Relaxed structures from a DFT study of these cases:
- tetraisopropoxohafnium adsorbed on a full inhibitor layer of butanethiol (bound by BuSH → C4H9* + S* + ½ H2; 2.7 per nm²) on bare W(110)
- the reaction [S]* + Hf(OiPr)4 → OiPr* + [S]Hf(OiPr)3* (Hf(OiPr)4 = tetraisopropoxohafnium) at a full inhibitor layer of butanethiol (bound by BuSH → C4H9* + S* + ½ H2; 2.7 per nm²) on bare W(110)
- the reaction Hf(OiPr)4 → Hf(OiPr)3* + OiPr* (Hf(OiPr)4 = tetraisopropoxohafnium) at a full inhibitor layer of butanethiol (bound by BuSH → C4H9* + S* + ½ H2; 2.7 per nm²) on bare W(110)
- the reaction Hf(OiPr)4 → C12H27HfO4* + H* (by C-H scission; Hf(OiPr)4 = tetraisopropoxohafnium) at a full inhibitor layer of butanethiol (bound by BuSH → C4H9* + S* + ½ H2; 2.7 per nm²) on bare W(110)
- tetraisopropoxohafnium adsorbed on a full inhibitor layer of butanethiol (bound by BuSH → C4H9* + S* + ½ H2; 2.7 per nm²), less one molecule per cell, on bare W(110)
- the reaction Hf(OiPr)4 → Hf(OiPr)3* + OiPr* (Hf(OiPr)4 = tetraisopropoxohafnium) at a full inhibitor layer of butanethiol (bound by BuSH → C4H9* + S* + ½ H2; 2.7 per nm²), less one molecule per cell, on bare W(110)
- the reaction Hf(OiPr)4 → C12H27HfO4* + H* (by C-H scission; Hf(OiPr)4 = tetraisopropoxohafnium) at a full inhibitor layer of butanethiol (bound by BuSH → C4H9* + S* + ½ H2; 2.7 per nm²), less one molecule per cell, on bare W(110)
- the reaction [S]* + Hf(OiPr)4 → OiPr* + [S]Hf(OiPr)3 (Hf(OiPr)4 = tetraisopropoxohafnium) at a full inhibitor layer of butanethiol (bound by BuSH → C4H9* + S* + ½ H2; 2.7 per nm²), less one molecule per cell, on bare W(110)

They can include metastable forms and reference structures, such as a clean host or a free molecule. Learned potentials proposed many of the starting structures, and made any amorphous part.

A slab (C12H27S3W84), relaxed in r2SCAN+rVV10 with the first 42 atoms held:
126
Lattice="12.9382 0 0 -5.9863 11.47 0 0 0 25" pbc="T T F"
W 3.862 0.273 6
W 11.586 0.819 6
W 6.373 1.365 6
W 1.159 1.912 6
W 8.883 2.458 6
W 3.669 3.004 6
W -1.545 3.55 6
W 6.179 4.096 6
W 0.965 4.643 6
W 8.69 5.189 6
W 3.476 5.735 6
W -1.738 6.281 6
W 5.986 6.827 6
W 0.772 7.374 6
W 8.497 7.92 6
W 3.283 8.466 6
W -1.931 9.012 6
W 5.793 9.558 6
W 0.579 10.104 6
W -4.635 10.651 6
W 3.09 11.197 6
W 0 0 8.235
W 7.724 0.546 8.235
W 2.51 1.092 8.235
W 10.235 1.639 8.235
W 5.021 2.185 8.235
W -0.193 2.731 8.235
W 7.531 3.277 8.235
W 2.317 3.823 8.235
W 10.042 4.37 8.235
W 4.828 4.916 8.235
W -0.386 5.462 8.235
W 7.338 6.008 8.235
W 2.124 6.554 8.235
W -3.09 7.101 8.235
W 4.635 7.647 8.235
W -0.579 8.193 8.235
W 7.145 8.739 8.235
W 1.931 9.285 8.235
W -3.283 9.832 8.235
W 4.441 10.378 8.235
W -0.772 10.924 8.235
W 3.879 0.247 10.449
W -1.546 3.548 10.413
W 5.97 6.839 10.434
W 11.591 0.823 10.481
W 6.379 1.375 10.464
W 1.165 1.898 10.47
W 8.875 2.457 10.487
W 3.67 2.995 10.477
W 6.179 4.107 10.485
W 0.975 4.633 10.471
W 8.68 5.203 10.483
W 3.471 5.731 10.485
W -1.748 6.282 10.501
W 0.774 7.368 10.49
W 8.488 7.925 10.486
W 3.277 8.464 10.475
W -1.947 8.99 10.49
W 5.803 9.57 10.473
W 0.58 10.114 10.458
W -4.63 10.66 10.5
W 3.096 11.203 10.482
W 2.623 1.088 12.619
W 5.065 2.189 12.625
W -0.248 2.783 12.6
W 10.059 4.298 12.608
W 4.805 4.88 12.617
W 4.627 7.68 12.649
W 7.124 8.711 12.627
W 1.915 9.221 12.642
W 4.469 10.436 12.635
W -0.745 10.928 12.587
W 0.064 0.028 12.731
W 7.763 0.532 12.667
W 10.244 1.636 12.711
W 7.515 3.292 12.689
W 2.333 3.804 12.658
W -0.424 5.453 12.657
W 7.269 6.054 12.652
W 2.136 6.526 12.727
W -3.125 7.078 12.742
W -0.569 8.244 12.661
W -3.309 9.815 12.746
S 1.203 1.994 14.343
C 9.438 0.351 14.393
S 8.535 4.919 14.371
S -1.345 6.856 14.438
C 2.902 7.841 14.39
C -5.019 9.947 14.392
H 1.769 5.894 14.588
H 8.352 0.202 14.683
H 10.646 2.216 14.667
H 3.986 7.949 14.698
H 2.453 8.849 14.662
H -2.75 9.971 14.671
H 3.921 10.827 14.675
H 7.262 10.824 14.688
H 7.309 9.074 14.756
C 2.251 6.753 15.222
C -3.753 10.034 15.244
C 10.044 1.446 15.267
H 4.08 5.713 15.598
H 9.24 2.053 15.691
H 1.366 7.144 15.731
H -3.678 11.039 15.67
H 11.776 0.34 15.863
H -3.723 7.981 15.868
H 2.249 4.079 16.065
C 3.193 6.021 16.167
C 10.998 0.942 16.344
C -3.648 8.97 16.33
H -1.488 9.005 16.46
H 11.506 1.798 16.796
C 2.543 4.813 16.82
H 3.535 6.736 16.925
H -4.514 9.079 16.994
H 3.818 10.71 16.988
C -2.354 9.095 17.121
C 10.28 0.128 17.412
H 1.646 5.097 17.377
H 3.23 4.32 17.509
H -2.295 10.063 17.624
H 9.502 0.72 17.899
H -2.279 8.314 17.878
H 4.991 11.263 18.182

A slab (C24H55HfO4S3W84), relaxed in r2SCAN+rVV10 with the first 42 atoms held:
171
Lattice="12.9382 0 0 -5.9863 11.47 0 0 0 30" pbc="T T F"
W 3.862 0.273 6
W 11.586 0.819 6
W 6.373 1.365 6
W 1.159 1.912 6
W 8.883 2.458 6
W 3.669 3.004 6
W -1.545 3.55 6
W 6.179 4.096 6
W 0.965 4.643 6
W 8.69 5.189 6
W 3.476 5.735 6
W -1.738 6.281 6
W 5.986 6.827 6
W 0.772 7.374 6
W 8.497 7.92 6
W 3.283 8.466 6
W -1.931 9.012 6
W 5.793 9.558 6
W 0.579 10.104 6
W -4.635 10.651 6
W 3.09 11.197 6
W 0 0 8.235
W 7.724 0.546 8.235
W 2.51 1.092 8.235
W 10.235 1.639 8.235
W 5.021 2.185 8.235
W -0.193 2.731 8.235
W 7.531 3.277 8.235
W 2.317 3.823 8.235
W 10.042 4.37 8.235
W 4.828 4.916 8.235
W -0.386 5.462 8.235
W 7.338 6.008 8.235
W 2.124 6.554 8.235
W -3.09 7.101 8.235
W 4.635 7.647 8.235
W -0.579 8.193 8.235
W 7.145 8.739 8.235
W 1.931 9.285 8.235
W -3.283 9.832 8.235
W 4.441 10.378 8.235
W -0.772 10.924 8.235
W -1.551 3.555 10.402
W 5.963 6.836 10.427
W 3.878 0.255 10.469
W 11.597 0.819 10.478
W 6.38 1.37 10.476
W 1.16 1.894 10.467
W 8.88 2.457 10.482
W 3.663 2.986 10.488
W 6.175 4.103 10.477
W 0.973 4.634 10.473
W 8.683 5.205 10.476
W 3.465 5.727 10.479
W -1.75 6.283 10.508
W 0.772 7.369 10.487
W 8.491 7.921 10.486
W 3.276 8.46 10.469
W -1.946 9 10.5
W 5.806 9.568 10.461
W 0.583 10.112 10.461
W -4.621 10.666 10.519
W 3.09 11.196 10.469
W -0.257 2.781 12.595
W 2.325 3.809 12.644
W 10.064 4.263 12.616
W 4.789 4.881 12.608
W 7.241 6.04 12.638
W 4.613 7.685 12.65
W 7.101 8.697 12.616
W 1.918 9.223 12.635
W 4.468 10.423 12.612
W -0.767 10.902 12.628
W 0.079 0.023 12.748
W 7.804 0.507 12.684
W 2.652 1.07 12.689
W 10.262 1.625 12.662
W 5.068 2.193 12.691
W 7.533 3.308 12.67
W -0.425 5.46 12.655
W 2.127 6.532 12.725
W -0.576 8.253 12.665
W -3.142 7.044 12.753
W -3.339 9.765 12.754
H 6.816 1.907 13.72
S 8.581 5.035 14.35
C 9.562 0.302 14.388
S 1.078 1.939 14.361
S -1.341 6.861 14.438
C 2.883 7.842 14.395
C -5.065 9.891 14.388
C 4.446 1.038 14.491
H 3.949 10.683 14.513
H 3.367 0.745 14.637
H 1.695 5.927 14.576
H 4.961 0.053 14.731
H 8.465 0.143 14.663
H 3.966 7.94 14.71
H 2.437 8.853 14.661
H 7.207 9.035 14.706
H 7.237 10.784 14.698
H -2.825 9.799 14.751
C 2.204 6.765 15.218
H 11.116 1.525 15.323
C -3.835 9.879 15.293
H 4.316 2.941 15.487
C 10.193 1.003 15.609
H 3.983 5.644 15.592
C 4.708 1.944 15.745
H 1.325 7.176 15.726
H -2.005 3.995 15.766
H -3.903 7.791 15.787
H -3.753 10.847 15.796
H 9.516 1.776 15.98
O 6.077 2.055 16.044
H 2.01 4.131 16.044
C 3.111 5.992 16.162
C -3.842 8.747 16.318
H 5.228 10.71 16.28
H -1.699 8.742 16.639
C 4.538 11.454 16.702
H 2.866 1.449 16.778
C -1.873 4.163 16.836
C 2.397 4.814 16.807
H 3.487 6.685 16.924
H 8.18 8.838 16.913
C 3.944 1.417 16.956
H -1.143 4.966 16.957
H 6.163 6.074 16.976
H 1.359 10.628 17.004
H 3.623 10.906 16.96
H 9.424 5.509 17.066
H 4.241 0.387 17.167
O 8.745 3.599 17.235
C -2.621 8.78 17.225
H -1.469 3.255 17.286
H 3.07 4.243 17.449
H 1.549 5.146 17.412
C 9.757 4.554 17.5
Hf 7.081 2.698 17.604
H 12.071 1.106 17.722
H 4.153 2.033 17.837
H -2.606 9.692 17.828
H -2.616 7.928 17.908
H -0.13 10.526 17.948
C 11.132 0.598 17.954
C 6.32 6.274 18.04
C 0.953 10.386 17.99
H 7.395 6.232 18.241
H 1.152 9.332 18.199
H 5.972 7.289 18.254
H 10.451 1.329 18.398
O 5.95 3.945 18.531
O 7.431 1.162 18.71
H 4.504 5.357 18.718
H 5.357 11.303 18.704
C 5.583 5.258 18.901
C 9.926 4.714 19.003
C 1.558 11.275 19.068
H -2.273 5.485 19.23
H 2.629 11.045 19.16
H 10.267 3.772 19.442
H 8.981 4.99 19.476
H -0.171 11.297 20.347
C 5.84 5.46 20.384
C 0.892 11.053 20.416
H 6.908 5.374 20.598
H 5.502 6.447 20.704
H 0.99 10.011 20.731
H 5.311 4.705 20.967
H 7.33 0.221 21.177

A slab (C24H55HfO4S3W84), relaxed in r2SCAN+rVV10 with the first 42 atoms held:
171
Lattice="12.9382 0 0 -5.9863 11.47 0 0 0 30" pbc="T T F"
W 3.862 0.273 6
W 11.586 0.819 6
W 6.373 1.365 6
W 1.159 1.912 6
W 8.883 2.458 6
W 3.669 3.004 6
W -1.545 3.55 6
W 6.179 4.096 6
W 0.965 4.643 6
W 8.69 5.189 6
W 3.476 5.735 6
W -1.738 6.281 6
W 5.986 6.827 6
W 0.772 7.374 6
W 8.497 7.92 6
W 3.283 8.466 6
W -1.931 9.012 6
W 5.793 9.558 6
W 0.579 10.104 6
W -4.635 10.651 6
W 3.09 11.197 6
W 0 0 8.235
W 7.724 0.546 8.235
W 2.51 1.092 8.235
W 10.235 1.639 8.235
W 5.021 2.185 8.235
W -0.193 2.731 8.235
W 7.531 3.277 8.235
W 2.317 3.823 8.235
W 10.042 4.37 8.235
W 4.828 4.916 8.235
W -0.386 5.462 8.235
W 7.338 6.008 8.235
W 2.124 6.554 8.235
W -3.09 7.101 8.235
W 4.635 7.647 8.235
W -0.579 8.193 8.235
W 7.145 8.739 8.235
W 1.931 9.285 8.235
W -3.283 9.832 8.235
W 4.441 10.378 8.235
W -0.772 10.924 8.235
W -1.552 3.552 10.398
W 5.965 6.836 10.43
W 3.877 0.254 10.466
W 11.593 0.819 10.483
W 6.376 1.37 10.475
W 1.158 1.895 10.463
W 8.878 2.455 10.479
W 3.663 2.985 10.49
W 6.174 4.101 10.479
W 0.974 4.635 10.469
W 8.682 5.206 10.474
W 3.466 5.727 10.481
W -1.747 6.285 10.503
W 0.773 7.369 10.488
W 8.49 7.923 10.487
W 3.276 8.46 10.469
W -1.946 8.998 10.5
W 5.802 9.57 10.47
W 0.583 10.111 10.459
W -4.623 10.666 10.519
W 3.094 11.2 10.476
W -0.242 2.787 12.58
W 2.33 3.807 12.649
W 10.063 4.285 12.591
W 4.793 4.877 12.611
W 7.249 6.041 12.64
W 4.617 7.686 12.649
W 7.103 8.696 12.621
W 1.924 9.222 12.631
W 4.468 10.428 12.629
W -0.766 10.9 12.624
W 0.081 0.023 12.746
W 7.791 0.501 12.674
W 2.658 1.067 12.684
W 10.261 1.637 12.693
W 5.069 2.189 12.702
W 7.524 3.307 12.669
W -0.426 5.458 12.656
W 2.132 6.526 12.723
W -0.575 8.249 12.665
W -3.138 7.049 12.757
W -3.339 9.761 12.754
H 6.816 1.93 13.752
S 1.092 1.965 14.349
S 8.582 4.983 14.343
C 9.476 0.339 14.386
S -1.338 6.86 14.444
C 2.888 7.839 14.381
C -5.05 9.879 14.391
C 4.408 1.032 14.492
H 3.33 0.703 14.594
H 1.732 5.912 14.591
H 2.434 8.851 14.635
H 4.931 0.056 14.742
H 8.395 0.184 14.691
H 10.701 2.174 14.73
H 3.968 7.95 14.701
H 7.227 9.027 14.725
H -2.804 9.812 14.739
H 3.948 10.803 14.654
H 7.256 10.776 14.687
C 2.216 6.77 15.221
C 10.097 1.394 15.301
C -3.812 9.895 15.286
H 4.305 2.946 15.48
H 4.001 5.671 15.636
H 1.328 7.181 15.712
H 11.829 0.257 15.801
C 4.59 1.923 15.77
H 9.311 1.998 15.765
H -3.741 10.876 15.763
H -3.804 7.822 15.861
O 5.918 1.928 16.214
H 2.077 4.146 16.159
C 3.129 6.038 16.192
C 11.041 0.796 16.337
C -3.785 8.801 16.35
H 2.633 10.044 16.485
H 2.632 1.492 16.616
H 10.459 4.564 16.617
H -0.772 2.61 16.719
H -1.642 8.845 16.677
H 10.478 0.054 16.912
C 3.685 1.457 16.904
C 2.419 4.888 16.888
H 8.233 5.655 16.915
H 3.503 6.763 16.925
H 8.233 8.883 16.941
H 0.903 10.073 16.852
H 3.951 0.435 17.187
C 11.642 1.828 17.274
C -2.567 8.93 17.254
C 1.895 9.862 17.266
H 1.541 5.238 17.438
C 10.19 5.069 17.546
H -2.363 6.088 17.49
H 1.94 8.806 17.544
O 8.188 3.754 17.636
H 3.08 4.381 17.593
C 8.684 5.074 17.729
H 3.822 2.1 17.774
Hf 7.033 2.225 17.782
H -2.563 9.895 17.767
H 10.859 2.301 17.869
H -0.58 1.365 17.957
H -2.555 8.154 18.02
O 8.102 0.635 18.08
H -2.264 4.556 18.38
C 2.171 10.751 18.467
H 3.192 10.553 18.826
H 7.177 5.699 19.143
C 8.265 5.687 19.055
H 8.628 6.714 19.135
O 5.844 2.479 19.253
H 0.171 10.673 19.266
H 4.55 4.74 19.631
C 1.196 10.487 19.602
H 8.675 5.108 19.887
H 1.263 9.452 19.943
H 3.975 2.345 20.033
C 4.963 2.735 20.32
H 1.407 11.147 20.445
C 4.852 4.233 20.549
H 5.816 4.635 20.866
H 4.113 4.45 21.323
H 5.49 0.928 21.377
C 5.435 2 21.563
H 6.428 2.355 21.849
H 4.751 2.174 22.396

A slab (C12H27S3W84), relaxed in r2SCAN+rVV10 with the first 42 atoms held:
126
Lattice="12.9382 0 0 -5.9863 11.47 0 0 0 25" pbc="T T F"
W 3.862 0.273 6
W 11.586 0.819 6
W 6.373 1.365 6
W 1.159 1.912 6
W 8.883 2.458 6
W 3.669 3.004 6
W -1.545 3.55 6
W 6.179 4.096 6
W 0.965 4.643 6
W 8.69 5.189 6
W 3.476 5.735 6
W -1.738 6.281 6
W 5.986 6.827 6
W 0.772 7.374 6
W 8.497 7.92 6
W 3.283 8.466 6
W -1.931 9.012 6
W 5.793 9.558 6
W 0.579 10.104 6
W -4.635 10.651 6
W 3.09 11.197 6
W 0 0 8.235
W 7.724 0.546 8.235
W 2.51 1.092 8.235
W 10.235 1.639 8.235
W 5.021 2.185 8.235
W -0.193 2.731 8.235
W 7.531 3.277 8.235
W 2.317 3.823 8.235
W 10.042 4.37 8.235
W 4.828 4.916 8.235
W -0.386 5.462 8.235
W 7.338 6.008 8.235
W 2.124 6.554 8.235
W -3.09 7.101 8.235
W 4.635 7.647 8.235
W -0.579 8.193 8.235
W 7.145 8.739 8.235
W 1.931 9.285 8.235
W -3.283 9.832 8.235
W 4.441 10.378 8.235
W -0.772 10.924 8.235
W 3.88 0.247 10.448
W -1.546 3.547 10.413
W 5.969 6.839 10.434
W 11.591 0.823 10.481
W 6.38 1.375 10.464
W 1.165 1.899 10.469
W 8.875 2.457 10.486
W 3.67 2.995 10.477
W 6.179 4.107 10.486
W 0.975 4.633 10.47
W 8.68 5.204 10.482
W 3.47 5.73 10.485
W -1.748 6.282 10.501
W 0.774 7.368 10.491
W 8.488 7.925 10.487
W 3.277 8.465 10.475
W -1.947 8.99 10.49
W 5.802 9.571 10.475
W 0.581 10.114 10.458
W -4.629 10.66 10.5
W 3.097 11.203 10.483
W 2.627 1.086 12.617
W 5.065 2.189 12.625
W -0.245 2.782 12.599
W 10.062 4.299 12.605
W 4.804 4.881 12.618
W 4.626 7.68 12.649
W 7.123 8.713 12.628
W 1.917 9.223 12.642
W 4.47 10.437 12.638
W -0.744 10.926 12.587
W 0.065 0.029 12.733
W 7.762 0.53 12.668
W 10.242 1.638 12.712
W 7.513 3.294 12.688
W 2.335 3.803 12.659
W -0.424 5.45 12.659
W 7.266 6.056 12.652
W 2.134 6.525 12.726
W -3.127 7.076 12.743
W -0.57 8.244 12.662
W -3.309 9.816 12.748
S 1.212 1.992 14.339
C 9.441 0.36 14.405
S 8.535 4.92 14.366
S -1.346 6.854 14.438
C 2.901 7.84 14.387
C -5.018 9.946 14.395
H 10.573 2.288 14.628
H 1.759 5.898 14.584
H 8.354 0.21 14.689
H 3.985 7.944 14.696
H 2.455 8.85 14.658
H -2.749 9.966 14.673
H 7.265 10.825 14.691
H 3.933 10.85 14.709
H 7.307 9.075 14.758
C 2.244 6.755 15.219
C -3.752 10.029 15.246
C 10.019 1.489 15.25
H 4.065 5.703 15.6
H 9.201 2.077 15.676
H 1.359 7.15 15.726
H -3.675 11.033 15.674
H 11.828 0.507 15.824
H -3.718 7.975 15.865
H 2.217 4.086 16.061
C 3.18 6.019 16.166
C 11.028 1.076 16.31
H -0.851 2.963 16.334
C -3.647 8.963 16.33
H -1.488 8.999 16.464
C 2.518 4.816 16.818
H 3.525 6.732 16.924
H 10.534 0.395 17.013
C 11.606 2.28 17.039
H -4.513 9.069 16.992
C -2.355 9.09 17.123
H 1.623 5.107 17.375
H 3.2 4.316 17.507
H 10.822 2.835 17.559
H -2.297 10.058 17.626
H -0.585 1.978 17.775
H -2.281 8.309 17.881

A slab (C15H34OS2W84), relaxed in r2SCAN+rVV10 with the first 42 atoms held:
136
Lattice="12.9382 0 0 -5.9863 11.47 0 0 0 30" pbc="T T F"
W 3.862 0.273 6
W 11.586 0.819 6
W 6.373 1.365 6
W 1.159 1.912 6
W 8.883 2.458 6
W 3.669 3.004 6
W -1.545 3.55 6
W 6.179 4.096 6
W 0.965 4.643 6
W 8.69 5.189 6
W 3.476 5.735 6
W -1.738 6.281 6
W 5.986 6.827 6
W 0.772 7.374 6
W 8.497 7.92 6
W 3.283 8.466 6
W -1.931 9.012 6
W 5.793 9.558 6
W 0.579 10.104 6
W -4.635 10.651 6
W 3.09 11.197 6
W 0 0 8.235
W 7.724 0.546 8.235
W 2.51 1.092 8.235
W 10.235 1.639 8.235
W 5.021 2.185 8.235
W -0.193 2.731 8.235
W 7.531 3.277 8.235
W 2.317 3.823 8.235
W 10.042 4.37 8.235
W 4.828 4.916 8.235
W -0.386 5.462 8.235
W 7.338 6.008 8.235
W 2.124 6.554 8.235
W -3.09 7.101 8.235
W 4.635 7.647 8.235
W -0.579 8.193 8.235
W 7.145 8.739 8.235
W 1.931 9.285 8.235
W -3.283 9.832 8.235
W 4.441 10.378 8.235
W -0.772 10.924 8.235
W 3.668 3.008 10.445
W 5.983 6.835 10.438
W 3.877 0.29 10.492
W 11.581 0.819 10.465
W 6.37 1.364 10.464
W 1.161 1.903 10.465
W 8.889 2.459 10.49
W -1.53 3.546 10.459
W 6.163 4.075 10.5
W 0.978 4.65 10.452
W 8.69 5.191 10.497
W 3.48 5.744 10.48
W -1.747 6.282 10.493
W 0.773 7.37 10.495
W 8.482 7.929 10.475
W 3.275 8.463 10.475
W -1.942 9.003 10.482
W 5.798 9.559 10.465
W 0.572 10.113 10.468
W -4.634 10.653 10.471
W 3.096 11.198 10.472
W 7.78 0.506 12.642
W 2.541 1.149 12.585
W -0.167 2.733 12.598
W 7.511 3.229 12.641
W 2.312 3.826 12.582
W 4.793 4.904 12.589
W 7.113 8.694 12.63
W 4.455 10.408 12.616
W -0.721 10.914 12.597
W 0.054 0.022 12.656
W 10.266 1.635 12.714
W 10.046 4.336 12.679
W -0.386 5.422 12.655
W 7.304 6.035 12.676
W 2.147 6.552 12.731
W -3.121 7.144 12.68
W 4.627 7.687 12.656
W -0.588 8.224 12.675
W 1.906 9.21 12.66
W -3.304 9.854 12.732
W 5.037 2.19 12.936
C -5.027 10.031 14.34
C 9.468 0.349 14.388
S 8.35 4.66 14.414
S -1.462 6.746 14.405
C 2.965 7.812 14.415
H 10.674 2.227 14.621
H -5.638 10.952 14.625
H 8.377 0.21 14.666
H 1.717 5.976 14.688
H 4.053 7.946 14.697
H 2.509 8.81 14.699
H 7.259 9.175 14.697
H -2.77 9.967 14.671
H 3.949 10.824 14.669
O 5.062 2.19 14.811
C 10.077 1.451 15.24
C -3.782 10.047 15.228
C 2.351 6.727 15.29
H 6.904 1.834 15.607
H 9.283 2.071 15.666
H 3.143 6.093 15.696
H -3.682 11.034 15.691
H 11.798 0.332 15.831
H -3.871 7.974 15.759
H -0.48 11.27 15.799
C 5.86 1.919 15.948
H 0.656 7.87 15.915
C 11.048 0.97 16.309
C -3.75 8.934 16.271
H 6.05 4.009 16.413
C 1.422 7.242 16.38
H -1.594 8.853 16.443
C 5.409 0.599 16.542
H 0.205 5.458 16.511
H 11.586 1.829 16.72
H 4.362 0.666 16.848
C 5.735 3.088 16.907
H -4.621 9.058 16.925
H 2.007 7.89 17.044
H 3.821 10.805 17.03
C -2.469 8.941 17.092
H 4.697 3.197 17.231
C 0.777 6.114 17.171
C 10.333 0.211 17.42
H 6.013 0.337 17.414
H 1.532 5.508 17.678
H -2.371 9.864 17.668
H 6.363 2.931 17.787
H -2.45 8.102 17.789
H 9.595 0.847 17.914
H 0.093 6.504 17.927
H 5.052 11.335 18.177

A molecule (C9H21HfO3S, net moment 1 μB), relaxed in r2SCAN+rVV10:
35
C9H21HfO3S
S -0.554 -0.237 -2.941
Hf -0.407 -0.388 -0.496
C 0.921 -4.226 -0.831
C 1.061 -3.206 0.285
C 2.487 -2.701 0.426
O 0.196 -2.123 0.033
H 1.213 -3.777 -1.783
H -0.112 -4.563 -0.912
H 1.558 -5.093 -0.644
H 0.747 -3.664 1.232
H 2.55 -1.95 1.216
H 2.815 -2.247 -0.512
H 3.168 -3.518 0.672
C -2.848 2.056 1.095
C -3.244 0.626 0.77
C -4.36 0.559 -0.259
O -2.125 -0.079 0.283
H -2.517 2.565 0.186
H -2.032 2.072 1.819
H -3.691 2.609 1.513
H -3.573 0.125 1.69
H -4.042 1.042 -1.185
H -4.611 -0.479 -0.48
H -5.255 1.063 0.11
C 1.258 3.329 -0.118
C 1.792 1.963 0.273
C 3.12 1.643 -0.389
O 0.848 0.976 -0.082
H 0.3 3.519 0.367
H 1.115 3.376 -1.2
H 1.958 4.114 0.175
H 1.913 1.921 1.363
H 3.466 0.652 -0.094
H 3.878 2.376 -0.106
H 3.007 1.662 -1.475

A slab (C24H55HfO4S3W84), relaxed in r2SCAN+rVV10 with the first 42 atoms held:
171
Lattice="12.9382 0 0 -5.9863 11.47 0 0 0 30" pbc="T T F"
W 3.862 0.273 6
W 11.586 0.819 6
W 6.373 1.365 6
W 1.159 1.912 6
W 8.883 2.458 6
W 3.669 3.004 6
W -1.545 3.55 6
W 6.179 4.096 6
W 0.965 4.643 6
W 8.69 5.189 6
W 3.476 5.735 6
W -1.738 6.281 6
W 5.986 6.827 6
W 0.772 7.374 6
W 8.497 7.92 6
W 3.283 8.466 6
W -1.931 9.012 6
W 5.793 9.558 6
W 0.579 10.104 6
W -4.635 10.651 6
W 3.09 11.197 6
W 0 0 8.235
W 7.724 0.546 8.235
W 2.51 1.092 8.235
W 10.235 1.639 8.235
W 5.021 2.185 8.235
W -0.193 2.731 8.235
W 7.531 3.277 8.235
W 2.317 3.823 8.235
W 10.042 4.37 8.235
W 4.828 4.916 8.235
W -0.386 5.462 8.235
W 7.338 6.008 8.235
W 2.124 6.554 8.235
W -3.09 7.101 8.235
W 4.635 7.647 8.235
W -0.579 8.193 8.235
W 7.145 8.739 8.235
W 1.931 9.285 8.235
W -3.283 9.832 8.235
W 4.441 10.378 8.235
W -0.772 10.924 8.235
W -1.542 3.546 10.41
W 0.964 4.638 10.447
W 5.96 6.813 10.448
W 3.289 8.464 10.448
W 0.574 10.116 10.438
W 3.887 0.272 10.466
W 11.593 0.82 10.467
W 6.365 1.362 10.49
W 1.171 1.905 10.463
W 8.878 2.459 10.477
W 3.684 3.022 10.503
W 6.163 4.086 10.516
W 8.679 5.201 10.478
W 3.462 5.729 10.496
W -1.751 6.285 10.499
W 0.768 7.369 10.476
W 8.489 7.922 10.477
W -1.945 9.01 10.494
W 5.807 9.561 10.458
W -4.627 10.66 10.478
W 3.095 11.2 10.468
W 7.812 0.553 12.619
W 2.584 1.096 12.596
W -0.231 2.759 12.592
W 10.11 4.282 12.588
W 7.284 6.037 12.62
W 4.606 7.681 12.617
W -0.576 8.24 12.626
W 7.12 8.7 12.613
W 1.967 9.234 12.602
W 4.481 10.436 12.618
W 10.272 1.618 12.712
W 7.554 3.292 12.657
W 2.295 3.868 12.672
W -0.367 5.464 12.67
W 2.119 6.551 12.686
W -3.103 7.063 12.743
W -3.304 9.828 12.723
W -5.941 11.456 12.675
W 5.056 2.222 12.797
W -0.745 10.957 12.779
W 4.777 4.923 12.878
H 0.341 9.488 13.672
S 8.61 4.932 14.332
C 2.905 7.893 14.34
C 9.48 0.327 14.403
S 1.296 2.214 14.364
S -1.328 6.84 14.427
H 2.63 9.043 14.374
C -5.01 9.961 14.369
H 4.034 7.994 14.549
H 10.686 2.2 14.642
H -2.737 9.833 14.615
H 8.41 0.149 14.682
H 7.289 9.106 14.727
H 3.984 10.817 14.687
H -5.62 10.864 14.682
H 7.027 1.439 14.907
O 5.197 2.276 14.866
O 4.697 4.936 15.039
C -0.481 11.386 14.986
H 6.443 6.975 15.182
C -3.729 9.976 15.198
C 10.084 1.434 15.256
C 6.06 1.254 15.414
H 0.129 10.595 15.44
Hf 3.367 3.32 15.466
H -1.47 11.314 15.453
H 1.272 7.308 15.596
H -3.579 10.971 15.624
H 9.286 2.052 15.679
C 2.341 7.509 15.714
H 6.568 4.529 15.786
H -3.806 7.917 15.8
H 11.665 0.148 15.898
H -0.383 4.01 16.006
C 5.705 5.142 16.059
H 2.816 6.588 16.06
C 6.107 6.597 16.149
C 11.04 0.937 16.331
C -3.673 8.895 16.275
H 2.089 9.561 16.262
H -1.516 8.765 16.409
H 5.262 7.205 16.484
H 11.715 1.743 16.618
O 2.182 4.385 16.58
C 2.53 8.658 16.707
O 3.291 1.819 16.792
H 3.604 8.865 16.811
H 0.889 0.794 16.947
C 6.327 1.415 16.897
H 0.895 5.917 16.917
H 6.925 6.709 16.865
H -4.531 9.044 16.942
H 6.765 2.393 17.115
C -0.16 4.084 17.073
C -2.373 8.929 17.066
H 7.059 0.655 17.187
C 1.093 4.912 17.301
H 3.587 11.117 17.283
H 4.859 3.64 17.44
C 5.179 4.689 17.415
H 5.425 1.276 17.483
H -0.018 3.081 17.481
C 10.296 0.419 17.554
H -1.016 4.546 17.572
H -2.231 9.896 17.556
H 4.347 5.314 17.738
H -2.362 8.15 17.832
H -4.087 11.097 17.824
C 1.469 0.629 17.857
H 9.749 1.228 18.045
C 2.557 1.685 17.992
H 0.841 8.21 17.985
C 1.907 8.434 18.074
H 2.069 2.64 18.2
H 5.984 4.767 18.151
H 5 11.46 18.283
H 2.381 7.603 18.598
H 0.788 0.676 18.712
H 2.009 9.324 18.7
C 1.406 5.038 18.791
H 2.397 5.463 18.947
H 3.987 0.413 19.008
C 3.476 1.366 19.164
H 4.23 2.145 19.297
H 1.369 4.071 19.295
H 0.675 5.694 19.269
H 2.897 1.294 20.088
